Relaxed structures: NbWMo2

Films of NbWMo2 with (100) faces were cut to different thicknesses. Each has the bulk's composition, and bare surfaces. Indices refer to the conventional cell of the ordered crystal (Immm). The in-plane lattice was held at the bulk's, and all atoms relaxed.

NbWMo2 (Immm), relaxed in r2SCAN:
{"group": "Immm", "cell": {"a": 3.189, "b": 4.529, "c": 8.988}, "sites": [["Mo", "4j", 0, 0.5, 0.2475], ["Nb", "2a", 0, 0, 0], ["W", "2c", 0, 0, 0.5]]}

NbWMo2 (Immm), relaxed in PBEsol:
{"group": "Immm", "cell": {"a": 3.167, "b": 4.497, "c": 8.931}, "sites": [["Mo", "4j", 0, 0.5, 0.2479], ["Nb", "2a", 0, 0, 0], ["W", "2c", 0, 0, 0.5]]}

NbWMo2 (Immm), relaxed in r2SCAN+SOC:
{"group": "Immm", "cell": {"a": 3.189, "b": 4.531, "c": 8.987}, "sites": [["Mo", "4j", 0, 0.5, 0.2476], ["Nb", "2a", 0, 0, 0], ["W", "2c", 0, 0, 0.5]]}

The (100) surface of NbWMo2 (Immm), 6.3 Å film, relaxed in r2SCAN:
16
Lattice="8.988 0 0 0 4.5289 0 0 0 17.7509" pbc="T T F"
Nb 4.494 2.264 6.447
Mo 2.556 0 6.617
Mo 6.432 0 6.617
W 0 2.264 6.665
Nb 0 0 7.973
Mo 2.217 2.264 8.002
Mo 6.771 2.264 8.002
W 4.494 0 8.121
W 0 2.264 9.63
Mo 2.277 0 9.749
Mo 6.711 0 9.749
Nb 4.494 2.264 9.778
W 4.494 0 11.086
Mo 1.938 2.264 11.134
Mo 7.05 2.264 11.134
Nb 0 0 11.304

The (100) surface of NbWMo2 (Immm), 6.3 Å film, relaxed in PBEsol:
16
Lattice="8.931 0 0 0 4.4972 0 0 0 17.7509" pbc="T T F"
Nb 4.466 2.249 6.465
Mo 2.513 0 6.637
Mo 6.418 0 6.637
W 0 2.249 6.672
Nb 0 0 7.983
Mo 2.202 2.249 8.013
Mo 6.729 2.249 8.013
W 4.466 0 8.123
W 0 2.249 9.628
Mo 2.264 0 9.738
Mo 6.667 0 9.738
Nb 4.466 2.249 9.767
W 4.466 0 11.079
Mo 1.953 2.249 11.114
Mo 6.978 2.249 11.114
Nb 0 0 11.286

The (100) surface of NbWMo2 (Immm), 6.3 Å film, relaxed in r2SCAN+SOC:
16
Lattice="8.9875 0 0 0 4.5307 0 0 0 17.7509" pbc="T T F"
Nb 4.494 2.265 6.446
Mo 2.546 0 6.62
Mo 6.441 0 6.62
W 0 2.265 6.668
Nb 0 0 7.979
Mo 2.219 2.265 8.005
Mo 6.768 2.265 8.005
W 4.494 0 8.119
W 0 2.265 9.632
Mo 2.274 0 9.746
Mo 6.713 0 9.746
Nb 4.494 2.265 9.772
W 4.494 0 11.083
Mo 1.947 2.265 11.131
Mo 7.04 2.265 11.131
Nb 0 0 11.305

The (100) surface of NbWMo2 (Immm), 7.9 Å film, relaxed in r2SCAN:
20
Lattice="8.988 0 0 0 4.5289 0 0 0 19.3345" pbc="T T F"
Nb 4.494 2.264 6.427
Mo 2.574 0 6.576
Mo 6.414 0 6.576
W 0 2.264 6.709
Nb 0 0 8.035
Mo 2.222 2.264 8.033
Mo 6.766 2.264 8.033
W 4.494 0 8.111
Mo 2.248 0 9.667
Mo 6.74 0 9.667
W 0 2.264 9.667
Nb 4.494 2.264 9.667
W 4.494 0 11.223
Nb 0 0 11.3
Mo 2.222 2.264 11.302
Mo 6.766 2.264 11.302
W 0 2.264 12.625
Mo 2.574 0 12.759
Mo 6.414 0 12.759
Nb 4.494 2.264 12.907

The (100) surface of NbWMo2 (Immm), 7.9 Å film, relaxed in PBEsol:
20
Lattice="8.931 0 0 0 4.4972 0 0 0 19.3345" pbc="T T F"
Nb 4.466 2.249 6.501
Mo 2.409 0 6.664
Mo 6.522 0 6.664
W 0 2.249 6.725
Nb 0 0 8.048
Mo 2.212 2.249 8.05
Mo 6.719 2.249 8.05
W 4.466 0 8.081
Mo 2.244 0 9.667
Mo 6.687 0 9.667
W 0 2.249 9.667
Nb 4.466 2.249 9.667
Nb 0 0 11.287
W 4.466 0 11.254
Mo 2.212 2.249 11.285
Mo 6.719 2.249 11.285
W 0 2.249 12.61
Mo 2.409 0 12.67
Mo 6.522 0 12.67
Nb 4.466 2.249 12.834

The (100) surface of NbWMo2 (Immm), 7.9 Å film, relaxed in r2SCAN+SOC:
20
Lattice="8.9875 0 0 0 4.5307 0 0 0 19.3345" pbc="T T F"
Nb 4.494 2.265 6.429
Mo 2.558 0 6.584
Mo 6.43 0 6.584
W 0 2.265 6.708
Nb 0 0 8.037
Mo 2.225 2.265 8.032
Mo 6.762 2.265 8.032
W 4.494 0 8.107
Mo 2.251 0 9.667
Mo 6.737 0 9.667
W 0 2.265 9.667
Nb 4.494 2.265 9.667
W 4.494 0 11.227
Nb 0 0 11.298
Mo 2.225 2.265 11.302
Mo 6.762 2.265 11.302
W 0 2.265 12.627
Mo 2.558 0 12.751
Mo 6.43 0 12.751
Nb 4.494 2.265 12.905

The (100) surface of NbWMo2 (Immm), 9.5 Å film, relaxed in r2SCAN:
24
Lattice="8.988 0 0 0 4.5289 0 0 0 20.9181" pbc="T T F"
Nb 4.494 2.264 6.396
Mo 2.612 0 6.586
Mo 6.375 0 6.586
W 0 2.264 6.665
Nb 0 0 7.994
Mo 2.215 2.264 8.019
Mo 6.773 2.264 8.019
W 4.494 0 8.161
Mo 2.256 0 9.682
Mo 6.732 0 9.682
W 0 2.264 9.66
Nb 4.494 2.264 9.697
Nb 0 0 11.221
Mo 2.238 2.264 11.236
Mo 6.75 2.264 11.236
W 4.494 0 11.258
W 0 2.264 12.757
Mo 2.279 0 12.899
Mo 6.709 0 12.899
Nb 4.494 2.264 12.924
W 4.494 0 14.253
Mo 1.882 2.264 14.332
Mo 7.106 2.264 14.332
Nb 0 0 14.522

The (100) surface of NbWMo2 (Immm), 9.5 Å film, relaxed in PBEsol:
24
Lattice="8.931 0 0 0 4.4972 0 0 0 20.9181" pbc="T T F"
Nb 4.466 2.249 6.442
Mo 2.516 0 6.636
Mo 6.415 0 6.636
W 0 2.249 6.69
Nb 0 0 8.027
Mo 2.204 2.249 8.044
Mo 6.727 2.249 8.044
W 4.466 0 8.148
Mo 2.246 0 9.683
Mo 6.685 0 9.683
W 0 2.249 9.659
Nb 4.466 2.249 9.679
Nb 0 0 11.239
Mo 2.22 2.249 11.235
Mo 6.711 2.249 11.235
W 4.466 0 11.259
W 0 2.249 12.77
Mo 2.261 0 12.874
Mo 6.67 0 12.874
Nb 4.466 2.249 12.891
W 4.466 0 14.228
Mo 1.95 2.249 14.282
Mo 6.981 2.249 14.282
Nb 0 0 14.476

The (100) surface of NbWMo2 (Immm), 9.5 Å film, relaxed in r2SCAN+SOC:
24
Lattice="8.9875 0 0 0 4.5307 0 0 0 20.9181" pbc="T T F"
Nb 4.494 2.265 6.397
Mo 2.595 0 6.59
Mo 6.392 0 6.59
W 0 2.265 6.667
Nb 0 0 7.999
Mo 2.22 2.265 8.021
Mo 6.768 2.265 8.021
W 4.494 0 8.154
Mo 2.257 0 9.681
Mo 6.73 0 9.681
W 0 2.265 9.658
Nb 4.494 2.265 9.69
Nb 0 0 11.228
Mo 2.236 2.265 11.237
Mo 6.751 2.265 11.237
W 4.494 0 11.261
W 0 2.265 12.764
Mo 2.274 0 12.897
Mo 6.713 0 12.897
Nb 4.494 2.265 12.919
W 4.494 0 14.251
Mo 1.899 2.265 14.328
Mo 7.089 2.265 14.328
Nb 0 0 14.521

The (100) surface of NbWMo2 (Immm), 11.1 Å film, relaxed in r2SCAN:
28
Lattice="8.988 0 0 0 4.5289 0 0 0 22.5018" pbc="T T F"
Nb 4.494 2.264 6.395
Mo 2.592 0 6.577
Mo 6.396 0 6.577
W 0 2.264 6.672
Nb 0 0 8.003
Mo 2.215 2.264 8.019
Mo 6.773 2.264 8.019
W 4.494 0 8.133
Mo 2.252 0 9.668
Mo 6.736 0 9.668
W 0 2.264 9.685
Nb 4.494 2.264 9.671
Nb 0 0 11.251
W 4.494 0 11.251
Mo 2.219 2.264 11.251
Mo 6.768 2.264 11.251
Mo 2.252 0 12.834
Mo 6.736 0 12.834
W 0 2.264 12.817
Nb 4.494 2.264 12.831
W 4.494 0 14.369
Nb 0 0 14.499
Mo 2.215 2.264 14.483
Mo 6.773 2.264 14.483
W 0 2.264 15.83
Mo 2.592 0 15.925
Mo 6.396 0 15.925
Nb 4.494 2.264 16.107

The (100) surface of NbWMo2 (Immm), 11.1 Å film, relaxed in PBEsol:
28
Lattice="8.931 0 0 0 4.4972 0 0 0 22.5018" pbc="T T F"
Nb 4.466 2.249 6.444
Mo 2.506 0 6.631
Mo 6.425 0 6.631
W 0 2.249 6.694
Nb 0 0 8.029
Mo 2.203 2.249 8.045
Mo 6.728 2.249 8.045
W 4.466 0 8.132
Mo 2.239 0 9.676
Mo 6.692 0 9.676
W 0 2.249 9.691
Nb 4.466 2.249 9.675
Nb 0 0 11.251
W 4.466 0 11.251
Mo 2.212 2.249 11.251
Mo 6.719 2.249 11.251
Mo 2.239 0 12.825
Mo 6.692 0 12.825
W 0 2.249 12.81
Nb 4.466 2.249 12.827
W 4.466 0 14.37
Nb 0 0 14.473
Mo 2.203 2.249 14.457
Mo 6.728 2.249 14.457
W 0 2.249 15.807
Mo 2.506 0 15.871
Mo 6.425 0 15.871
Nb 4.466 2.249 16.058

The (100) surface of NbWMo2 (Immm), 11.1 Å film, relaxed in r2SCAN+SOC:
28
Lattice="8.9875 0 0 0 4.5307 0 0 0 22.5018" pbc="T T F"
Nb 4.494 2.265 6.397
Mo 2.578 0 6.581
Mo 6.41 0 6.581
W 0 2.265 6.671
Nb 0 0 8.005
Mo 2.219 2.265 8.018
Mo 6.769 2.265 8.018
W 4.494 0 8.128
Mo 2.252 0 9.668
Mo 6.735 0 9.668
W 0 2.265 9.68
Nb 4.494 2.265 9.668
Nb 0 0 11.251
W 4.494 0 11.251
Mo 2.22 2.265 11.251
Mo 6.767 2.265 11.251
Mo 2.252 0 12.834
Mo 6.735 0 12.834
W 0 2.265 12.822
Nb 4.494 2.265 12.834
W 4.494 0 14.373
Nb 0 0 14.496
Mo 2.219 2.265 14.483
Mo 6.769 2.265 14.483
W 0 2.265 15.831
Mo 2.578 0 15.92
Mo 6.41 0 15.92
Nb 4.494 2.265 16.105
